Relaxed structures: P-3m1 Sm2O2S(01-11) on P42/mnm SnO2(100)

2 cells of Sm2O2S(01-11) on 4 of SnO2(100), with [1-213] along [01-2]; the film is strained by +4.3% and −0.2% in the plane and −1.1% along its normal. The learned potential PET-MAD placed the film on the substrate, for up to three pairs of terminations. DFT then relaxed up to 6 Å on each side of the interface, with the rest of the substrate held and the rest of the film rigid, and the same atoms of each slab alone.

The interface (88 O, 12 S, 24 Sm and 32 Sn atoms), relaxed in r2SCAN+rVV10:
156
Lattice="6.4097 4.7519 0 -6.4097 4.7519 0 0 0 50.4" pbc="T T F"
O -0.001 1.725 7.302
O -3.206 6.477 7.302
O -0.001 6.477 7.302
O 3.204 6.477 7.302
Sn -1.603 2.321 8.337
Sn 1.601 2.321 8.337
Sn -1.604 7.073 8.337
Sn 1.601 7.073 8.337
O -3.205 3.425 9.196
O 0 3.425 9.196
O 3.205 3.425 9.196
O 0 8.177 9.196
O -4.809 5.725 9.854
O -1.604 5.725 9.854
O 1.601 5.725 9.854
O 4.806 5.725 9.854
Sn -0.001 0.005 10.739
Sn -3.206 4.757 10.739
Sn -0.001 4.757 10.739
Sn 3.203 4.757 10.739
O -4.809 3.822 11.646
O -1.604 3.822 11.646
O 1.601 3.822 11.646
O 4.806 3.822 11.646
O 0 1.451 12.198
O -3.205 6.203 12.198
O 0 6.203 12.198
O 3.205 6.203 12.198
Sn -1.602 2.376 13.111
Sn 1.602 2.376 13.111
Sn -1.602 7.128 13.111
Sn 1.602 7.128 13.111
O -3.205 3.299 14.034
O 0 3.3 14.034
O 3.205 3.299 14.034
O 0 8.052 14.034
O -4.807 5.676 14.563
O -1.602 5.676 14.563
O 1.602 5.675 14.563
O 4.807 5.676 14.563
Sn 0 0 15.486
Sn -3.205 4.752 15.486
Sn 0 4.752 15.486
Sn 3.205 4.752 15.486
O -4.807 3.828 16.41
O -1.602 3.828 16.41
O 1.602 3.828 16.41
O 4.807 3.828 16.41
O 0 1.452 16.939
O -3.205 6.204 16.939
O 0 6.204 16.939
O 3.205 6.204 16.939
Sn -1.602 2.376 17.862
Sn 1.602 2.376 17.862
Sn -1.602 7.128 17.862
Sn 1.602 7.128 17.862
O -3.205 3.299 18.786
O 0 3.3 18.786
O 3.205 3.299 18.786
O 0 8.052 18.786
O -4.807 5.676 19.315
O -1.602 5.676 19.315
O 1.602 5.675 19.315
O 4.807 5.676 19.315
Sn 0 0 20.238
Sn -3.205 4.752 20.238
Sn 0 4.752 20.238
Sn 3.205 4.752 20.238
O -1.607 3.812 21.146
O 4.798 3.823 21.127
O -4.794 3.824 21.155
O 1.603 3.83 21.166
O 0.001 1.421 21.74
O -3.261 6.235 21.651
O 0.033 6.197 21.678
O 3.214 6.185 21.718
Sn -1.633 7.11 22.533
Sn -1.615 2.367 22.636
Sn 1.601 2.403 22.641
Sn 1.642 7.146 22.624
O -0.027 8.062 23.377
O -0.03 3.33 23.49
O 3.214 3.335 23.553
O -3.154 3.361 23.569
O -1.665 5.638 23.889
O 1.618 5.778 24.149
O -4.838 5.775 24.188
O 4.825 5.762 24.214
Sn -0.02 4.792 24.85
Sn 0.031 9.328 24.883
Sn 3.19 4.712 25.142
Sn -3.242 4.835 25.127
O -4.784 3.586 25.686
O 1.419 3.818 25.859
O 4.912 3.828 25.928
O -1.478 4.944 26.221
O 3.083 5.487 27.023
S -4.196 5.642 27.628
Sm 2.111 7.394 27.951
Sm 5.162 4.937 28.098
O -0.02 7.868 28.131
S -1.23 3.003 28.22
Sm 1.673 3.649 28.207
Sm -1.366 6.113 28.363
O 3.8 3.401 29.044
O 0.898 5.583 28.987
O -3.97 2.966 30.228
O 5.619 5.292 30.336
Sm -1.753 2.558 30.914
Sm -5.005 4.891 30.916
S -1.919 5.503 31.05
S 1.267 3.053 31.071
Sm 4.285 3.661 31.315
Sm 1.138 6.029 31.26
O 3.326 5.683 31.989
O 0.16 8.035 31.997
O -1.417 2.896 33.175
O -4.622 5.272 33.175
Sm 0.825 2.466 33.842
Sm -2.379 4.842 33.842
S 3.865 3.101 34.059
S 0.66 5.477 34.059
Sm 3.707 6.115 34.276
Sm 0.502 8.492 34.276
O -0.462 0.931 34.942
O -3.667 3.307 34.942
O 1.151 2.902 36.154
O -2.053 5.278 36.154
Sm 0.189 4.848 36.82
Sm -3.016 7.224 36.82
S 3.229 5.483 37.037
S 0.024 7.859 37.037
Sm -0.135 1.369 37.254
Sm -3.339 3.745 37.254
O -1.098 3.313 37.921
O -4.303 5.689 37.921
O 3.739 2.896 39.047
O 0.534 5.272 39.047
Sm 2.736 4.882 39.655
Sm -0.469 7.258 39.655
S -0.606 0.727 39.867
S -3.811 3.103 39.867
Sm -0.738 3.649 40.134
Sm -3.943 6.025 40.134
O 1.482 3.256 40.73
O -1.723 5.632 40.73
O 3.129 5.315 41.801
O -0.076 7.691 41.801
Sm 5.301 4.898 42.453
Sm 2.096 7.274 42.453
S -1.305 3.021 42.866
Sm 1.909 3.71 42.858
S -4.51 5.397 42.866
Sm -1.295 6.086 42.858
O 4.078 3.269 43.348
O 0.873 5.645 43.348

The strained slab of P-3m1 Sm2O2S(01-11) alone (24 O, 12 S and 24 Sm atoms), relaxed in r2SCAN+rVV10:
60
Lattice="6.4097 4.7519 0 -6.4097 4.7519 0 0 0 28.8" pbc="T T F"
O 2.903 5.225 6.304
O -0.302 7.601 6.304
Sm 5.111 4.827 6.837
Sm 1.906 7.203 6.837
S -1.35 3.085 6.851
S -4.554 5.461 6.851
Sm 1.648 3.593 7.25
Sm -1.557 5.969 7.25
O 3.846 3.202 7.951
O 0.641 5.578 7.951
O 5.524 5.252 9.057
O 2.319 7.628 9.057
Sm -1.854 2.505 9.707
Sm -5.059 4.881 9.707
S 1.183 3.047 9.954
S -2.022 5.423 9.955
Sm 4.236 3.619 10.174
Sm 1.031 5.995 10.174
O 3.266 5.643 10.824
O 0.061 8.019 10.824
O -1.504 2.85 12.027
O -4.709 5.226 12.027
Sm 0.738 2.42 12.694
Sm -2.467 4.796 12.694
S 3.778 3.055 12.911
S 0.573 5.431 12.911
Sm 3.619 6.07 13.128
Sm 0.414 8.446 13.128
O -0.549 0.885 13.794
O -3.754 3.261 13.794
O 1.064 2.856 15.006
O -2.141 5.232 15.006
Sm 0.102 4.802 15.672
Sm -3.103 7.178 15.672
S 3.141 5.437 15.889
S -0.063 7.813 15.889
Sm -0.222 1.324 16.107
Sm -3.427 3.7 16.107
O -1.186 3.267 16.773
O -4.39 5.643 16.773
O 3.652 2.85 17.899
O 0.447 5.226 17.899
Sm 2.649 4.836 18.507
Sm -0.556 7.212 18.507
S -0.693 0.681 18.719
S -3.898 3.057 18.719
Sm -0.825 3.603 18.986
Sm -4.03 5.979 18.986
O 1.395 3.21 19.582
O -1.81 5.586 19.582
O 3.042 5.269 20.653
O -0.163 7.645 20.653
Sm 5.214 4.852 21.306
Sm 2.009 7.228 21.306
S -1.392 2.975 21.719
Sm 1.822 3.664 21.71
S -4.597 5.351 21.719
Sm -1.383 6.04 21.71
O 3.99 3.223 22.201
O 0.786 5.599 22.201
